Relaxed point defects in Bi2O3 (P-421c)

Each is one defect in a periodic cell, named by the atoms that it adds and removes. Nearby atoms may have rearranged, and its site needn't be the most stable one. Unless it was free, the lattice is the bulk crystal's, which may come from another functional.

Cr in place of one Bi atom (Bi23CrO36, charge +3), loosely relaxed in r2SCAN:
60
Lattice="0 7.851 5.6364 7.851 0 5.6364 7.851 7.851 -5.6364" pbc="T T T"
O 6.162 6.293 -2.777
O 9.447 9.563 -2.759
O 11.775 7.718 -2.284
Bi 9.807 11.809 -1.262
Bi 9.945 7.493 -1.189
Bi 5.641 7.623 -1.088
O 7.85 11.803 -0.498
O 10.317 5.602 -0.167
O 5.502 5.697 -0.045
O 5.478 10.181 0.008
O 1.862 2.428 0.399
O 11.717 7.847 0.524
O 3.887 7.867 0.538
O 10.137 10.544 0.479
O 15.371 8.917 1.188
Bi 11.976 9.831 1.231
Bi 7.746 5.848 1.427
Bi 7.862 9.935 1.398
Bi 7.712 13.799 1.403
Bi 3.688 5.965 1.521
Bi 11.76 5.966 1.529
Bi 4.004 9.799 1.509
Bi 4.226 1.805 1.61
Cr 0.729 2.218 1.578
Bi 11.605 13.839 1.552
O 7.844 3.909 2.29
O 7.755 11.834 2.345
O 1.664 6.263 2.692
O 9.457 14.14 2.749
O 6.142 9.528 2.783
O 9.415 6.114 2.884
O 6.345 6.279 2.982
O 9.185 9.484 3.096
O 3.899 7.849 3.32
O 11.718 7.746 3.383
Bi 9.585 4.067 4.04
Bi 5.884 4.242 4.122
Bi 9.659 11.588 4.094
Bi 5.948 11.845 4.083
Bi 1.974 7.759 4.232
Bi 5.844 0.123 4.265
Bi 5.751 8.088 4.335
Bi 13.762 11.93 4.295
Bi 9.831 7.743 4.351
O 5.06 2.254 5.016
O 7.762 4.184 5.04
O 7.799 11.81 5.13
O 5.268 10.179 5.438
O 2.373 5.68 5.53
O 10.164 5.568 5.566
O 10.102 10.309 5.802
O 13.42 13.354 5.811
O 5.521 5.341 5.916
O 3.908 7.86 6.18
Bi 8.068 9.888 6.891
Bi 7.632 5.751 6.968
O 7.856 3.665 7.75
O 6.158 9.1 8.064
O 9.321 9.469 8.544
O 6.377 6.039 8.697

Cr in place of one Bi atom (Bi23CrO36, charge +1, atomic moments summing to 1.8 μB), loosely relaxed in r2SCAN:
60
Lattice="0 7.851 5.6364 7.851 0 5.6364 7.851 7.851 -5.6364" pbc="T T T"
O 9.475 9.572 -2.706
O 6.339 6.24 -2.606
O 11.799 7.718 -2.308
Bi 9.698 11.671 -1.463
Bi 9.898 7.685 -1.36
Bi 5.647 7.589 -1.026
O 7.824 11.757 -0.491
O 10.164 5.663 -0.16
O 5.37 5.639 -0.076
O 5.536 10.197 0.062
O 10.04 10.414 0.3
O 2.138 2.388 0.363
O 11.681 7.882 0.509
O 3.886 7.871 0.573
O 15.363 8.75 1.049
Bi 11.846 9.853 1.225
Bi 7.877 9.998 1.34
Bi 7.682 13.88 1.387
Cr 0.678 2.194 1.455
Bi 7.756 5.873 1.455
Bi 3.583 5.959 1.513
Bi 11.55 6.002 1.469
Bi 4.073 9.787 1.542
Bi 11.571 13.786 1.503
Bi 4.176 1.816 1.603
O 7.986 3.961 2.343
O 7.778 11.86 2.329
O 1.651 6.407 2.64
O 9.499 6.53 2.553
O 9.487 14.203 2.652
O 6.179 9.445 2.769
O 9.362 9.589 3.01
O 6.532 6.258 3.165
O 3.932 7.807 3.373
O 11.781 7.774 3.395
Bi 5.952 11.877 4.066
Bi 5.951 4.127 4.168
Bi 9.82 7.832 4.236
Bi 9.662 11.661 4.153
Bi 5.847 0.169 4.313
Bi 9.666 3.704 4.278
Bi 13.759 11.999 4.275
Bi 2.031 7.689 4.357
Bi 5.78 8.086 4.377
O 4.929 2.274 4.999
O 7.771 11.752 5.146
O 7.768 3.706 5.185
O 2.431 5.613 5.448
O 5.239 10.175 5.417
O 10.029 5.569 5.598
O 13.361 13.373 5.82
O 10.153 10.385 5.853
O 5.543 5.204 5.959
O 3.944 7.826 6.194
Bi 7.665 5.672 7.018
Bi 8.114 9.91 7.008
O 7.975 3.748 7.918
O 6.223 9.186 8.137
O 9.346 9.533 8.71
O 6.482 6.078 8.794

Cr in place of one Bi atom (Bi23CrO36, charge +2, atomic moments summing to 0.9 μB), loosely relaxed in r2SCAN:
60
Lattice="0 7.851 5.6364 7.851 0 5.6364 7.851 7.851 -5.6364" pbc="T T T"
O 9.466 9.658 -2.904
O 6.324 6.213 -2.626
O 11.788 7.736 -2.307
Bi 9.897 7.633 -1.35
Bi 9.71 11.729 -1.435
Bi 13.677 8.013 -1.319
Bi 5.64 7.552 -1.046
O 7.82 11.794 -0.491
O 10.162 5.702 -0.208
O 5.364 5.617 -0.065
O 5.555 10.191 0.064
O 2.183 2.464 0.328
O 10.02 10.396 0.267
O 11.624 7.874 0.511
O 3.878 7.87 0.561
O 15.403 8.983 1.013
Cr 0.7 2.37 1.338
Bi 11.781 9.833 1.269
Bi 7.873 9.95 1.338
Bi 7.672 13.771 1.376
Bi 7.724 5.862 1.495
Bi 3.581 5.955 1.488
Bi 11.533 5.99 1.467
Bi 4.086 9.772 1.549
Bi 11.572 13.791 1.525
Bi 4.183 1.812 1.616
O 7.781 11.823 2.322
O 7.985 3.944 2.376
O 9.481 6.455 2.601
O 9.486 14.199 2.627
O 1.638 6.386 2.674
O 6.191 9.411 2.768
O 9.379 9.569 2.983
O 6.516 6.219 3.2
O 11.773 7.736 3.379
O 3.935 7.798 3.366
Bi 5.937 11.84 4.094
Bi 9.675 3.761 4.194
Bi 5.979 4.072 4.24
Bi 9.652 11.63 4.154
Bi 9.825 7.797 4.257
Bi 13.737 11.967 4.294
Bi 2.045 7.705 4.355
Bi 5.781 8.059 4.386
O 4.954 2.256 5.075
O 7.768 11.724 5.158
O 7.839 3.65 5.251
O 5.26 10.157 5.435
O 2.434 5.614 5.457
O 10.036 5.609 5.555
O 13.349 13.344 5.832
O 10.156 10.412 5.879
O 5.572 5.206 5.992
O 3.936 7.826 6.199
Bi 7.639 5.776 7.044
Bi 8.124 9.906 7.012
O 8.008 3.821 7.895
O 6.227 9.174 8.162
O 9.381 9.547 8.71
O 6.437 6.089 8.792
